Relaxed structures from a DFT study of the perfect 60° dislocation in AlP (F-43m)

They can include metastable forms and reference structures, such as a clean host or a free molecule. Learned potentials proposed many of the starting structures, and made any amorphous part.

A clean dipole's atoms and cell (144 Al and 144 P atoms), relaxed in r2SCAN:
288
Lattice="19.7943 -19.0151 0.0365 20.2549 19.0151 -0.2536 0 0 7.7474" pbc="T T T"
P 31.24 7.526 0.742
P 26.828 10.695 0.741
P 22.417 13.864 0.741
Al 24.649 14.661 0.723
Al 20.238 17.83 0.723
Al 31.094 -4.354 0.832
P 31.125 -1.982 0.814
P 37.8 -1.982 0.778
Al 26.682 -1.185 0.832
Al 33.357 -1.185 0.796
P 26.713 1.187 0.814
P 33.388 1.187 0.778
Al 22.27 1.984 0.832
Al 28.945 1.984 0.796
Al 35.62 1.984 0.76
P 15.627 4.357 0.85
P 22.302 4.357 0.814
P 28.977 4.357 0.778
Al 17.859 5.153 0.832
Al 24.534 5.153 0.796
Al 31.209 5.153 0.76
P 11.215 7.526 0.85
P 17.89 7.526 0.814
P 24.565 7.526 0.778
Al 13.447 8.322 0.832
Al 20.122 8.322 0.796
Al 26.797 8.322 0.76
P 13.479 10.695 0.814
P 20.153 10.695 0.778
Al 15.711 11.492 0.796
Al 22.386 11.491 0.759
P 15.742 13.864 0.777
Al 17.974 14.661 0.759
Al 24.304 -13.862 0.941
P 24.335 -11.489 0.923
Al 19.892 -10.693 0.941
Al 26.567 -10.693 0.905
P 19.923 -8.32 0.923
P 26.598 -8.32 0.887
Al 15.481 -7.524 0.941
Al 22.155 -7.523 0.905
Al 28.83 -7.524 0.868
P 15.512 -5.151 0.923
P 22.186 -5.151 0.887
P 28.861 -5.151 0.85
Al 11.069 -4.354 0.941
Al 17.744 -4.354 0.905
Al 24.419 -4.354 0.868
P 11.1 -1.982 0.922
P 17.775 -1.982 0.886
P 24.45 -1.982 0.85
Al 6.658 -1.185 0.941
Al 13.332 -1.185 0.904
Al 20.007 -1.185 0.868
P 6.689 1.187 0.922
P 13.363 1.187 0.886
P 20.038 1.187 0.85
Al 2.246 1.984 0.941
Al 8.921 1.984 0.904
Al 15.596 1.984 0.868
P 8.952 4.357 0.886
Al 11.184 5.153 0.868
P 19.808 -17.828 0.995
P 15.397 -14.658 0.995
P 22.072 -14.659 0.959
Al 17.629 -13.862 0.977
P 17.66 -11.489 0.959
Al 13.217 -10.693 0.977
P 13.248 -8.32 0.959
Al 8.806 -7.524 0.977
P 8.837 -5.151 0.959
P 4.425 -1.982 0.959
P 34.462 -1.982 2.733
Al 36.695 -1.185 2.715
P 30.051 1.187 2.733
P 36.726 1.187 2.697
Al 32.283 1.984 2.715
P 25.639 4.357 2.733
P 32.314 4.357 2.697
Al 27.871 5.153 2.715
Al 34.546 5.153 2.678
P 21.228 7.526 2.733
P 27.902 7.526 2.696
Al 23.46 8.322 2.714
Al 30.135 8.322 2.678
P 16.816 10.695 2.732
P 23.491 10.695 2.696
Al 19.048 11.492 2.714
Al 25.723 11.492 2.678
P 19.079 13.864 2.696
Al 21.312 14.661 2.678
P 21.343 17.033 2.66
P 27.672 -11.489 2.841
P 23.261 -8.32 2.842
P 29.935 -8.32 2.805
Al 25.493 -7.523 2.823
P 18.849 -5.151 2.841
P 25.524 -5.151 2.805
P 32.199 -5.151 2.769
Al 21.081 -4.354 2.823
Al 27.756 -4.354 2.787
Al 34.431 -4.354 2.751
P 14.437 -1.982 2.841
P 21.112 -1.982 2.805
P 27.787 -1.982 2.769
Al 16.67 -1.185 2.823
Al 23.345 -1.185 2.787
Al 30.02 -1.185 2.751
P 10.026 1.187 2.841
P 16.701 1.187 2.805
P 23.376 1.187 2.769
Al 12.258 1.984 2.823
Al 18.933 1.984 2.787
Al 25.608 1.984 2.751
P 5.614 4.357 2.841
P 12.289 4.357 2.805
P 18.964 4.357 2.769
Al 7.847 5.153 2.823
Al 14.521 5.153 2.787
Al 21.196 5.153 2.751
P 14.553 7.526 2.769
Al 10.11 8.322 2.787
Al 16.785 8.322 2.751
Al 12.373 11.492 2.751
Al 18.703 -17.031 2.932
P 18.734 -14.659 2.914
Al 20.966 -13.862 2.896
P 14.323 -11.489 2.914
P 20.997 -11.489 2.878
Al 16.555 -10.693 2.896
Al 23.23 -10.693 2.86
P 9.911 -8.32 2.914
P 16.586 -8.32 2.878
Al 12.143 -7.524 2.896
Al 18.818 -7.524 2.86
P 5.499 -5.151 2.914
P 12.174 -5.151 2.878
Al 7.732 -4.354 2.896
Al 14.406 -4.354 2.86
P 7.763 -1.982 2.877
Al 3.32 -1.185 2.896
Al 9.995 -1.185 2.859
P 3.351 1.187 2.877
Al 5.584 1.984 2.859
Al 35.62 1.984 4.633
Al 31.209 5.153 4.633
P 31.24 7.526 4.615
Al 26.797 8.322 4.633
P 26.828 10.695 4.615
Al 22.386 11.491 4.633
P 22.417 13.864 4.615
Al 17.974 14.661 4.633
Al 24.649 14.661 4.597
Al 20.238 17.83 4.597
Al 28.83 -7.524 4.742
P 28.861 -5.151 4.724
Al 24.419 -4.354 4.742
Al 31.094 -4.354 4.706
P 24.45 -1.982 4.724
P 31.125 -1.982 4.688
P 37.8 -1.982 4.651
Al 20.007 -1.185 4.742
Al 26.682 -1.185 4.706
Al 33.357 -1.185 4.67
P 20.038 1.187 4.724
P 26.713 1.187 4.688
P 33.388 1.187 4.651
Al 15.596 1.984 4.742
Al 22.27 1.984 4.706
Al 28.945 1.984 4.67
P 15.627 4.357 4.724
P 22.302 4.357 4.688
P 28.977 4.357 4.651
Al 11.184 5.153 4.742
Al 17.859 5.153 4.706
Al 24.534 5.153 4.67
P 11.215 7.526 4.724
P 17.89 7.526 4.687
P 24.565 7.526 4.651
Al 13.447 8.322 4.706
Al 20.122 8.322 4.669
P 13.479 10.695 4.687
P 20.154 10.695 4.651
Al 15.711 11.492 4.669
P 15.742 13.864 4.651
P 22.072 -14.659 4.833
Al 24.304 -13.862 4.815
P 17.66 -11.489 4.833
P 24.335 -11.489 4.797
Al 19.892 -10.693 4.815
Al 26.567 -10.693 4.778
P 13.248 -8.32 4.833
P 19.923 -8.32 4.797
P 26.598 -8.32 4.76
Al 15.481 -7.524 4.815
Al 22.155 -7.523 4.778
P 8.837 -5.151 4.832
P 15.512 -5.151 4.796
P 22.186 -5.151 4.76
Al 11.069 -4.354 4.814
Al 17.744 -4.354 4.778
P 4.425 -1.982 4.832
P 11.1 -1.982 4.796
P 17.775 -1.982 4.76
Al 6.658 -1.185 4.814
Al 13.332 -1.185 4.778
P 6.689 1.187 4.796
P 13.363 1.187 4.76
Al 2.246 1.984 4.814
Al 8.921 1.984 4.778
P 8.952 4.357 4.76
P 19.808 -17.828 4.869
P 15.397 -14.658 4.869
Al 17.629 -13.862 4.851
Al 13.217 -10.693 4.851
Al 8.806 -7.524 4.851
P 21.343 17.033 6.534
P 32.199 -5.151 6.643
Al 34.431 -4.354 6.625
P 27.787 -1.982 6.643
P 34.462 -1.982 6.606
Al 30.02 -1.185 6.625
Al 36.695 -1.185 6.588
P 23.376 1.187 6.643
P 30.051 1.187 6.606
P 36.726 1.187 6.57
Al 25.608 1.984 6.624
Al 32.283 1.984 6.588
P 18.964 4.357 6.642
P 25.639 4.357 6.606
P 32.314 4.357 6.57
Al 21.196 5.153 6.624
Al 27.871 5.153 6.588
Al 34.546 5.153 6.552
P 14.553 7.526 6.642
P 21.228 7.526 6.606
P 27.902 7.526 6.57
Al 16.785 8.322 6.624
Al 23.46 8.322 6.588
Al 30.135 8.322 6.552
P 16.816 10.695 6.606
P 23.491 10.695 6.57
Al 12.373 11.492 6.624
Al 19.048 11.492 6.588
Al 25.723 11.492 6.552
P 19.079 13.864 6.57
Al 21.312 14.661 6.552
P 27.672 -11.489 6.715
Al 23.23 -10.693 6.733
P 23.261 -8.32 6.715
P 29.935 -8.32 6.679
Al 18.818 -7.524 6.733
Al 25.493 -7.523 6.697
P 18.849 -5.151 6.715
P 25.524 -5.151 6.679
Al 14.406 -4.354 6.733
Al 21.081 -4.354 6.697
Al 27.756 -4.354 6.661
P 14.437 -1.982 6.715
P 21.112 -1.982 6.679
Al 9.995 -1.185 6.733
Al 16.67 -1.185 6.697
Al 23.345 -1.185 6.661
P 10.026 1.188 6.715
P 16.701 1.187 6.679
Al 5.584 1.984 6.733
Al 12.258 1.984 6.697
Al 18.933 1.984 6.661
P 5.614 4.357 6.715
P 12.289 4.357 6.679
Al 7.847 5.153 6.697
Al 14.521 5.153 6.661
Al 10.11 8.322 6.66
Al 18.703 -17.031 6.806
P 18.734 -14.659 6.788
Al 20.966 -13.862 6.77
P 14.323 -11.489 6.788
P 20.997 -11.489 6.751
Al 16.555 -10.693 6.77
P 9.911 -8.32 6.787
P 16.586 -8.32 6.751
Al 12.143 -7.524 6.769
P 5.499 -5.151 6.787
P 12.174 -5.151 6.751
Al 7.732 -4.354 6.769
P 7.763 -1.982 6.751
Al 3.32 -1.185 6.769
P 3.351 1.187 6.751

A clean dipole's atoms and cell (144 Al and 144 P atoms), relaxed in r2SCAN:
288
Lattice="20.1244 -18.9801 0 20.1298 18.9801 -0.0001 0 0 7.7474" pbc="T T T"
P 20.123 -17.793 0.968
P 15.651 -14.629 0.968
P 22.36 -14.629 0.968
Al 17.887 -13.838 0.968
Al 24.596 -13.838 0.968
P 17.887 -11.466 0.968
P 24.596 -11.466 0.968
Al 13.415 -10.675 0.968
Al 20.124 -10.675 0.968
Al 26.833 -10.675 0.968
P 13.415 -8.303 0.968
P 20.124 -8.303 0.968
P 26.833 -8.303 0.968
Al 8.943 -7.512 0.968
Al 15.652 -7.512 0.968
Al 22.361 -7.512 0.968
Al 29.069 -7.512 0.968
P 8.943 -5.139 0.968
P 15.652 -5.139 0.968
P 22.361 -5.139 0.968
P 29.07 -5.139 0.968
Al 11.179 -4.348 0.968
Al 17.888 -4.348 0.968
Al 24.597 -4.348 0.968
Al 31.306 -4.348 0.968
P 4.471 -1.976 0.968
P 11.18 -1.976 0.968
P 17.888 -1.976 0.968
P 24.597 -1.976 0.968
P 31.307 -1.976 0.968
P 38.016 -1.976 0.968
Al 6.707 -1.185 0.968
Al 13.416 -1.185 0.968
Al 20.125 -1.185 0.968
Al 26.834 -1.185 0.968
Al 33.543 -1.185 0.968
P 6.707 1.187 0.968
P 13.416 1.187 0.968
P 20.125 1.187 0.968
P 26.834 1.187 0.968
P 33.544 1.187 0.968
Al 2.235 1.978 0.968
Al 8.944 1.978 0.968
Al 15.653 1.978 0.968
Al 22.362 1.978 0.968
Al 29.071 1.978 0.968
Al 35.78 1.978 0.968
P 8.944 4.351 0.968
P 15.653 4.351 0.968
P 22.362 4.351 0.968
P 29.071 4.351 0.968
Al 11.18 5.142 0.968
Al 17.889 5.142 0.968
Al 24.599 5.142 0.968
Al 31.308 5.142 0.968
P 11.181 7.514 0.968
P 17.89 7.514 0.968
P 24.599 7.514 0.968
P 31.308 7.514 0.968
Al 13.417 8.305 0.968
Al 20.126 8.305 0.968
Al 26.835 8.305 0.968
P 13.418 10.677 0.968
P 20.127 10.677 0.968
P 26.836 10.677 0.968
Al 15.654 11.468 0.968
Al 22.363 11.468 0.968
P 15.655 13.841 0.968
P 22.364 13.841 0.968
Al 17.891 14.632 0.968
Al 24.6 14.632 0.968
Al 20.128 17.795 0.968
Al 19.005 -17.002 2.905
P 19.005 -14.629 2.905
Al 21.242 -13.838 2.905
P 14.533 -11.466 2.905
P 21.242 -11.466 2.905
P 27.951 -11.466 2.904
Al 16.769 -10.675 2.905
Al 23.478 -10.675 2.905
P 10.061 -8.303 2.905
P 16.77 -8.303 2.905
P 23.479 -8.303 2.905
P 30.188 -8.303 2.904
Al 12.297 -7.512 2.905
Al 19.006 -7.512 2.905
Al 25.715 -7.512 2.905
P 5.588 -5.14 2.905
P 12.297 -5.139 2.905
P 19.006 -5.139 2.905
P 25.715 -5.139 2.905
P 32.424 -5.139 2.904
Al 7.825 -4.348 2.905
Al 14.534 -4.348 2.905
Al 21.243 -4.348 2.905
Al 27.952 -4.348 2.905
Al 34.661 -4.348 2.904
P 7.825 -1.976 2.905
P 14.534 -1.976 2.905
P 21.243 -1.976 2.905
P 27.952 -1.976 2.905
P 34.661 -1.976 2.904
Al 3.353 -1.185 2.905
Al 10.061 -1.185 2.905
Al 16.77 -1.185 2.905
Al 23.479 -1.185 2.905
Al 30.189 -1.185 2.904
Al 36.898 -1.185 2.904
P 3.353 1.187 2.905
P 10.062 1.187 2.905
P 16.771 1.187 2.905
P 23.48 1.187 2.905
P 30.189 1.187 2.904
P 36.898 1.187 2.904
Al 5.589 1.978 2.905
Al 12.298 1.978 2.905
Al 19.007 1.978 2.905
Al 25.716 1.978 2.905
Al 32.425 1.978 2.904
P 5.59 4.351 2.905
P 12.298 4.351 2.905
P 19.008 4.351 2.904
P 25.717 4.351 2.905
P 32.426 4.351 2.905
Al 7.826 5.142 2.905
Al 14.535 5.142 2.905
Al 21.244 5.142 2.904
Al 27.953 5.142 2.905
Al 34.662 5.142 2.905
P 14.535 7.514 2.904
P 21.245 7.514 2.905
P 27.953 7.514 2.904
Al 10.063 8.305 2.905
Al 16.772 8.305 2.904
Al 23.481 8.305 2.905
Al 30.19 8.305 2.904
P 16.772 10.677 2.905
P 23.481 10.677 2.904
Al 12.3 11.468 2.905
Al 19.009 11.468 2.904
Al 25.718 11.468 2.905
P 19.009 13.841 2.905
Al 21.246 14.632 2.905
P 21.246 17.004 2.904
P 20.123 -17.793 4.841
P 15.651 -14.629 4.841
P 22.36 -14.629 4.841
Al 17.887 -13.838 4.841
Al 24.596 -13.838 4.841
P 17.887 -11.466 4.842
P 24.596 -11.466 4.841
Al 13.415 -10.675 4.841
Al 20.124 -10.675 4.842
Al 26.833 -10.675 4.841
P 13.415 -8.303 4.842
P 20.124 -8.303 4.842
P 26.833 -8.303 4.841
Al 8.943 -7.512 4.841
Al 15.652 -7.512 4.841
Al 22.361 -7.512 4.841
Al 29.069 -7.512 4.841
P 8.943 -5.139 4.841
P 15.652 -5.139 4.842
P 22.361 -5.139 4.841
P 29.07 -5.139 4.841
Al 11.179 -4.348 4.841
Al 17.888 -4.348 4.842
Al 24.597 -4.348 4.841
Al 31.306 -4.348 4.841
P 4.471 -1.976 4.841
P 11.18 -1.976 4.841
P 17.888 -1.976 4.841
P 24.597 -1.976 4.841
P 31.307 -1.976 4.841
P 38.016 -1.976 4.841
Al 6.707 -1.185 4.841
Al 13.416 -1.185 4.841
Al 20.125 -1.185 4.841
Al 26.834 -1.185 4.841
Al 33.543 -1.185 4.841
P 6.707 1.187 4.841
P 13.416 1.187 4.841
P 20.125 1.187 4.841
P 26.834 1.187 4.841
P 33.544 1.187 4.841
Al 2.235 1.978 4.841
Al 8.944 1.978 4.841
Al 15.653 1.978 4.841
Al 22.362 1.978 4.841
Al 29.071 1.978 4.841
Al 35.78 1.978 4.841
P 8.944 4.351 4.841
P 15.653 4.351 4.841
P 22.362 4.351 4.841
P 29.071 4.351 4.841
Al 11.18 5.142 4.841
Al 17.889 5.142 4.841
Al 24.599 5.142 4.841
Al 31.308 5.142 4.841
P 11.181 7.514 4.841
P 17.89 7.514 4.841
P 24.599 7.514 4.841
P 31.308 7.514 4.841
Al 13.417 8.305 4.841
Al 20.126 8.305 4.841
Al 26.835 8.305 4.841
P 13.418 10.677 4.841
P 20.127 10.677 4.841
P 26.836 10.677 4.841
Al 15.654 11.468 4.841
Al 22.363 11.468 4.841
P 15.655 13.841 4.841
P 22.364 13.841 4.841
Al 17.891 14.632 4.841
Al 24.6 14.632 4.841
Al 20.128 17.795 4.841
Al 19.005 -17.002 6.778
P 19.005 -14.629 6.778
Al 21.242 -13.838 6.778
P 14.533 -11.466 6.778
P 21.242 -11.466 6.778
P 27.951 -11.466 6.778
Al 16.769 -10.675 6.778
Al 23.478 -10.675 6.778
P 10.061 -8.303 6.778
P 16.77 -8.303 6.778
P 23.479 -8.303 6.778
P 30.188 -8.303 6.778
Al 12.297 -7.512 6.778
Al 19.006 -7.512 6.778
Al 25.715 -7.512 6.778
P 5.588 -5.14 6.778
P 12.297 -5.139 6.778
P 19.006 -5.139 6.778
P 25.715 -5.139 6.778
P 32.424 -5.139 6.778
Al 7.825 -4.348 6.778
Al 14.534 -4.348 6.778
Al 21.243 -4.348 6.778
Al 27.952 -4.348 6.778
Al 34.661 -4.348 6.778
P 7.825 -1.976 6.778
P 14.534 -1.976 6.778
P 21.243 -1.976 6.778
P 27.952 -1.976 6.778
P 34.661 -1.976 6.778
Al 3.353 -1.185 6.778
Al 10.062 -1.185 6.778
Al 16.77 -1.185 6.778
Al 23.479 -1.185 6.778
Al 30.189 -1.185 6.778
Al 36.898 -1.185 6.778
P 3.353 1.187 6.778
P 10.062 1.187 6.778
P 16.771 1.187 6.778
P 23.48 1.187 6.778
P 30.189 1.187 6.778
P 36.898 1.187 6.778
Al 5.589 1.978 6.778
Al 12.298 1.978 6.778
Al 19.007 1.978 6.778
Al 25.716 1.978 6.778
Al 32.425 1.978 6.778
P 5.59 4.351 6.778
P 12.298 4.351 6.778
P 19.008 4.351 6.778
P 25.717 4.351 6.778
P 32.426 4.351 6.778
Al 7.826 5.142 6.778
Al 14.535 5.142 6.778
Al 21.244 5.142 6.778
Al 27.953 5.142 6.778
Al 34.662 5.142 6.778
P 14.535 7.514 6.778
P 21.245 7.514 6.778
P 27.953 7.514 6.778
Al 10.063 8.305 6.778
Al 16.772 8.305 6.778
Al 23.481 8.305 6.778
Al 30.19 8.305 6.778
P 16.772 10.677 6.778
P 23.481 10.677 6.778
Al 12.3 11.468 6.778
Al 19.009 11.468 6.778
Al 25.718 11.468 6.778
P 19.009 13.841 6.778
Al 21.246 14.632 6.778
P 21.246 17.004 6.778

A clean dipole's atoms and cell (144 Al and 144 P atoms), relaxed in r2SCAN:
288
Lattice="18.2479 -18.9978 -1.0143 21.738 18.9978 1.0143 0 0 7.7474" pbc="T T T"
P 18.586 -17.83 0.013
P 21.103 -14.629 0.145
P 16.499 -2.011 0.143
Al 18.677 -1.17 0.105
P 14.494 -14.675 0.185
Al 16.701 -13.856 0.161
Al 23.36 -13.839 0.194
Al 19.025 -10.67 0.243
P 23.251 -1.934 0.217
P 16.81 -11.486 0.261
P 23.478 -11.464 0.266
Al 12.439 -10.719 0.342
P 19.041 -8.3 0.286
Al 21.267 -7.487 0.29
P 21.187 -5.115 0.266
Al 16.727 -4.378 0.277
Al 23.425 -4.301 0.318
Al 12.183 -1.376 0.298
Al 25.534 -1.077 0.302
Al 25.737 -10.689 0.351
P 25.772 -8.292 0.366
Al 14.621 -7.57 0.357
P 14.544 -5.204 0.392
P 12.429 -8.375 0.452
Al 7.991 -7.583 0.545
Al 28.015 -7.437 0.467
P 28.019 -5.035 0.481
Al 10.191 -4.6 0.618
Al 30.286 -4.174 0.634
P 30.391 -1.775 0.601
P 7.979 -5.24 0.675
P 10.156 -2.267 0.801
Al 32.805 -1.09 0.811
P 37.36 -1.984 0.881
P 3.991 -1.942 0.877
Al 6.227 -1.122 0.864
Al 2.611 2.005 1.038
P 7.161 1.128 1.071
P 33.768 1.152 1.082
Al 35.98 1.957 1.058
Al 9.581 1.78 1.222
Al 29.757 2.236 1.217
P 9.665 4.174 1.348
Al 31.954 5.236 1.28
P 29.747 4.565 1.354
P 31.956 7.578 1.406
P 27.735 1.176 1.496
Al 11.946 4.995 1.502
Al 25.45 5.201 1.533
P 11.968 7.405 1.5
Al 27.531 8.376 1.503
P 14.593 1.062 1.573
P 16.583 4.302 1.636
P 23.271 4.361 1.64
P 18.712 7.492 1.649
P 25.341 7.561 1.579
Al 14.209 8.275 1.589
Al 20.941 8.309 1.648
P 14.23 10.675 1.607
P 27.507 10.719 1.607
Al 16.865 1.951 1.682
Al 23.559 1.997 1.717
Al 18.83 5.123 1.667
P 20.933 10.679 1.695
Al 16.484 11.479 1.678
Al 23.152 11.5 1.68
P 21.372 1.155 1.778
P 16.577 13.859 1.75
P 23.247 13.869 1.779
Al 18.842 14.648 1.794
Al 25.463 14.692 1.761
Al 21.4 17.846 1.915
Al 17.515 -17.02 1.961
P 17.778 -14.653 2.085
Al 13.448 -13.856 2.14
Al 20.006 -13.83 2.09
P 19.818 -1.974 2.073
Al 15.406 -1.199 2.054
Al 22.046 -1.158 2.106
P 20.129 -11.459 2.174
Al 15.721 -10.7 2.21
Al 22.365 -10.652 2.202
P 22.396 -8.275 2.231
Al 17.929 -7.523 2.227
P 17.836 -5.154 2.216
Al 20.047 -4.339 2.193
P 13.519 -11.499 2.261
P 15.722 -8.334 2.281
Al 24.642 -7.462 2.291
P 24.598 -5.077 2.273
Al 13.44 -4.466 2.341
P 13.29 -2.083 2.251
P 26.817 -1.821 2.32
P 29.128 -8.311 2.417
Al 11.323 -7.646 2.409
Al 26.85 -4.205 2.4
P 9.095 -8.328 2.462
Al 31.37 -7.456 2.523
P 11.287 -5.307 2.529
Al 29.229 -0.788 2.458
P 31.419 -5.055 2.577
Al 6.982 -4.377 2.634
Al 33.708 -4.309 2.676
P 7.158 -2.005 2.779
P 33.929 -1.938 2.756
Al 9.375 -1.269 2.771
Al 36.269 -1.17 2.824
Al 2.977 -1.114 2.827
P 37.015 1.132 2.981
P 3.71 1.191 2.966
Al 6.034 1.974 3.009
Al 32.806 2.044 3.039
P 30.64 1.273 3.126
P 6.226 4.337 3.143
P 10.789 0.86 3.221
P 32.979 4.403 3.195
Al 8.52 5.046 3.271
Al 28.676 5.301 3.315
P 8.604 7.446 3.312
Al 13.361 1.803 3.448
Al 26.754 2.064 3.439
P 28.629 7.638 3.42
Al 10.851 8.278 3.422
Al 30.855 8.327 3.363
P 13.123 4.172 3.465
P 26.531 4.427 3.454
P 15.334 7.444 3.535
Al 24.253 8.344 3.53
P 19.96 4.336 3.612
Al 15.404 5.055 3.556
Al 22.174 5.155 3.579
P 22.047 7.523 3.579
Al 17.584 8.277 3.584
P 17.591 10.658 3.614
P 24.236 10.709 3.603
Al 19.832 11.472 3.639
Al 26.442 11.515 3.563
P 18.027 1.146 3.657
P 24.628 1.167 3.667
Al 20.256 1.976 3.69
P 19.938 13.845 3.722
P 26.505 13.875 3.68
Al 22.175 14.67 3.729
P 22.459 17.036 3.841
P 18.586 -17.83 3.887
P 21.103 -14.629 4.018
Al 16.701 -13.856 4.035
P 16.499 -2.011 4.017
Al 18.677 -1.17 3.979
P 14.494 -14.675 4.059
Al 23.36 -13.839 4.068
P 16.81 -11.486 4.134
P 23.478 -11.464 4.14
Al 19.025 -10.67 4.117
P 21.187 -5.115 4.14
P 23.251 -1.934 4.091
Al 12.439 -10.719 4.216
Al 25.737 -10.689 4.225
P 19.041 -8.3 4.16
P 25.772 -8.292 4.24
Al 14.621 -7.57 4.23
Al 21.267 -7.487 4.163
Al 16.727 -4.378 4.151
Al 23.425 -4.301 4.191
Al 12.182 -1.375 4.171
Al 25.534 -1.077 4.175
P 12.429 -8.375 4.326
Al 28.015 -7.437 4.341
P 14.544 -5.204 4.266
Al 7.991 -7.583 4.419
P 28.019 -5.035 4.355
P 7.979 -5.24 4.548
Al 10.191 -4.6 4.492
Al 30.286 -4.174 4.508
P 30.391 -1.775 4.475
P 10.156 -2.267 4.674
Al 6.227 -1.122 4.737
Al 32.805 -1.09 4.685
P 37.36 -1.984 4.755
P 3.991 -1.942 4.75
P 7.161 1.128 4.945
Al 2.611 2.005 4.912
Al 35.98 1.957 4.932
P 33.768 1.152 4.955
Al 9.581 1.78 5.095
Al 29.757 2.236 5.091
P 9.665 4.174 5.222
P 29.747 4.565 5.228
Al 31.954 5.236 5.154
P 31.956 7.578 5.279
P 14.593 1.062 5.446
P 27.735 1.176 5.369
Al 11.946 4.995 5.375
Al 25.45 5.201 5.407
P 11.968 7.405 5.373
Al 27.531 8.376 5.376
P 16.583 4.302 5.51
P 23.271 4.361 5.513
Al 18.83 5.123 5.541
P 18.712 7.492 5.523
P 25.341 7.561 5.452
Al 14.209 8.275 5.462
Al 20.941 8.309 5.522
P 14.23 10.675 5.481
P 27.507 10.719 5.481
Al 16.865 1.951 5.556
Al 23.559 1.997 5.591
P 20.933 10.679 5.568
Al 16.484 11.479 5.552
Al 23.152 11.5 5.554
P 16.577 13.859 5.624
Al 25.463 14.692 5.634
P 21.372 1.155 5.652
P 23.247 13.869 5.652
Al 18.842 14.648 5.668
Al 17.515 -17.02 5.835
Al 21.4 17.846 5.788
P 19.818 -1.974 5.947
Al 15.406 -1.199 5.928
P 17.778 -14.653 5.959
Al 13.448 -13.856 6.013
Al 20.006 -13.83 5.963
P 20.129 -11.459 6.047
Al 22.046 -1.158 5.979
P 13.519 -11.499 6.135
Al 15.721 -10.7 6.084
Al 22.365 -10.652 6.076
P 22.396 -8.275 6.105
Al 17.929 -7.523 6.101
P 17.836 -5.154 6.089
P 24.598 -5.077 6.147
Al 20.047 -4.339 6.066
P 13.29 -2.083 6.125
P 15.722 -8.334 6.155
Al 24.642 -7.462 6.165
Al 13.44 -4.466 6.215
P 26.817 -1.821 6.194
P 9.095 -8.328 6.336
P 29.128 -8.311 6.291
Al 11.323 -7.646 6.283
Al 26.85 -4.205 6.273
Al 29.229 -0.788 6.332
Al 31.37 -7.456 6.396
P 11.287 -5.307 6.403
P 31.419 -5.055 6.45
Al 6.982 -4.377 6.508
Al 33.708 -4.309 6.549
P 33.929 -1.938 6.629
Al 9.375 -1.269 6.645
P 7.158 -2.005 6.652
Al 36.269 -1.17 6.697
Al 2.977 -1.114 6.701
P 3.71 1.191 6.84
P 37.015 1.132 6.855
Al 6.034 1.974 6.883
Al 32.806 2.044 6.912
P 30.64 1.273 7
P 6.226 4.337 7.017
P 10.789 0.86 7.095
P 32.979 4.403 7.068
Al 8.52 5.046 7.144
Al 28.676 5.301 7.189
P 8.604 7.446 7.186
Al 30.855 8.327 7.236
Al 13.361 1.803 7.322
Al 26.754 2.064 7.313
P 13.123 4.172 7.339
P 26.531 4.427 7.328
P 28.629 7.638 7.293
Al 10.851 8.278 7.295
Al 15.404 5.055 7.429
P 15.334 7.444 7.409
Al 24.253 8.344 7.404
Al 26.442 11.515 7.436
P 18.027 1.146 7.531
P 24.628 1.167 7.541
P 19.96 4.336 7.485
Al 22.174 5.155 7.453
P 22.047 7.522 7.453
Al 17.584 8.277 7.457
P 17.591 10.658 7.487
P 24.236 10.709 7.477
Al 19.832 11.472 7.513
Al 20.256 1.976 7.564
P 19.938 13.845 7.596
P 26.505 13.875 7.553
Al 22.175 14.67 7.602
P 22.459 17.036 7.715
